Relaxed structures: Si0.71875Ge0.28125/Si0.40625Ge0.53125Sn0.0625 on Si0.625Ge0.375(001)

Each layer is strained to the substrate's lattice, and an alloy is one quasirandom cell.

Bulk Si0.40625Ge0.53125Sn0.0625, strained in its (001) plane (17 Ge, 13 Si and 2 Sn atoms), relaxed in r2SCAN+rVV10:
32
Lattice="7.798 0 0 0 7.798 0 0 0 11.3733" pbc="T T T"
Ge 0.064 0.002 0.567
Ge 3.836 7.781 0.6
Ge 0.018 3.897 0.677
Ge 3.878 3.921 0.708
Sn 5.85 0 2.141
Si 1.95 3.918 2.103
Ge 5.843 3.904 2.143
Ge 1.951 7.773 2.088
Ge 2.029 1.975 3.464
Si 5.754 2.04 3.58
Ge 1.92 5.815 3.577
Ge 5.883 5.769 3.691
Ge 3.896 1.969 5.03
Sn 7.795 1.964 5.027
Si 0.02 5.827 5.065
Ge 3.882 5.833 5.056
Si 3.881 0.003 6.432
Si 3.916 3.899 6.456
Si 7.781 4.004 6.506
Si 0.022 7.689 6.479
Ge 1.957 3.914 7.802
Si 5.845 3.916 7.848
Si 1.955 7.781 7.804
Ge 5.846 7.78 7.849
Ge 1.918 1.94 9.192
Si 5.877 1.979 9.218
Si 5.861 5.818 9.241
Ge 1.94 5.858 9.22
Ge 3.907 1.974 10.602
Si 7.789 1.97 10.601
Ge 3.915 5.826 10.601
Si 7.787 5.828 10.605

A superlattice of the two layers (39 Ge, 53 Si and 4 Sn atoms), relaxed in r2SCAN:
96
Lattice="7.798 0 0 0 7.798 0 0 0 33.4551" pbc="T T T"
Ge 3.888 0.009 0.695
Si 3.871 3.895 0.731
Si 0.029 4 0.808
Si 0.015 7.688 0.771
Si 5.86 0.002 2.073
Si 1.967 3.913 2.114
Si 5.835 3.895 2.061
Si 1.944 7.782 2.113
Si 1.944 1.956 3.428
Si 5.857 1.951 3.412
Si 1.971 5.839 3.46
Ge 5.826 5.845 3.455
Si 0.003 1.974 4.768
Si 3.899 1.97 4.758
Si 0.027 5.823 4.789
Si 3.871 5.827 4.822
Ge 0.039 0.004 6.14
Ge 3.862 0.009 6.145
Si 3.912 3.889 6.139
Si 7.786 3.895 6.134
Ge 1.948 3.895 7.525
Si 5.851 3.9 7.474
Ge 5.848 7.796 7.525
Si 1.952 0.003 7.575
Si 1.968 1.936 8.902
Ge 5.828 1.986 8.895
Ge 5.852 5.81 8.914
Si 1.947 5.861 8.92
Ge 0.027 1.951 10.285
Si 3.872 1.976 10.264
Si 0.022 5.846 10.29
Si 3.877 5.823 10.269
Ge 3.895 0.003 11.633
Si 0.008 3.917 11.637
Si 3.889 3.897 11.62
Si 0.002 7.78 11.65
Si 5.872 0.024 12.997
Si 1.948 3.9 12.958
Si 5.848 3.876 12.953
Si 1.924 7.797 13.012
Si 1.945 1.979 14.314
Si 5.853 1.965 14.346
Si 1.938 5.82 14.311
Ge 5.859 5.835 14.338
Si 3.857 5.824 15.645
Si 0.021 1.982 15.673
Si 3.878 1.976 15.666
Si 0.04 5.818 15.7
Ge 0.09 0.008 17.002
Ge 3.811 7.777 16.965
Ge 0.026 3.893 17.132
Ge 3.869 3.926 17.085
Si 1.969 3.917 18.523
Ge 5.825 3.909 18.546
Ge 1.97 7.777 18.513
Sn 5.831 7.796 18.515
Ge 2.044 1.978 19.879
Si 5.739 2.035 19.963
Ge 1.93 5.815 19.986
Ge 5.876 5.777 20.084
Ge 3.904 1.969 21.437
Sn 7.785 1.962 21.404
Si 0.018 5.828 21.453
Ge 3.887 5.835 21.461
Si 3.884 0.004 22.828
Si 3.921 3.9 22.851
Si 7.776 4.001 22.886
Si 0.02 7.69 22.862
Ge 1.953 3.911 24.184
Si 5.848 3.916 24.232
Si 1.953 7.782 24.185
Ge 5.848 7.781 24.234
Ge 1.918 1.936 25.573
Si 5.878 1.979 25.597
Si 5.862 5.818 25.617
Ge 1.937 5.859 25.597
Ge 3.91 1.972 26.981
Si 7.787 1.967 26.973
Ge 3.917 5.826 26.975
Si 7.784 5.831 26.976
Ge 0.053 0.001 28.313
Ge 0.016 3.898 28.406
Ge 3.847 7.778 28.351
Ge 3.878 3.923 28.456
Si 1.939 3.921 29.831
Ge 1.948 7.768 29.815
Sn 5.853 0.002 29.909
Ge 5.853 3.905 29.879
Ge 2.014 1.974 31.175
Si 5.763 2.058 31.33
Ge 1.909 5.815 31.302
Ge 5.894 5.753 31.442
Ge 3.874 2.003 32.728
Sn 0.012 1.966 32.774
Si 0.033 5.821 32.817
Ge 3.87 5.802 32.765
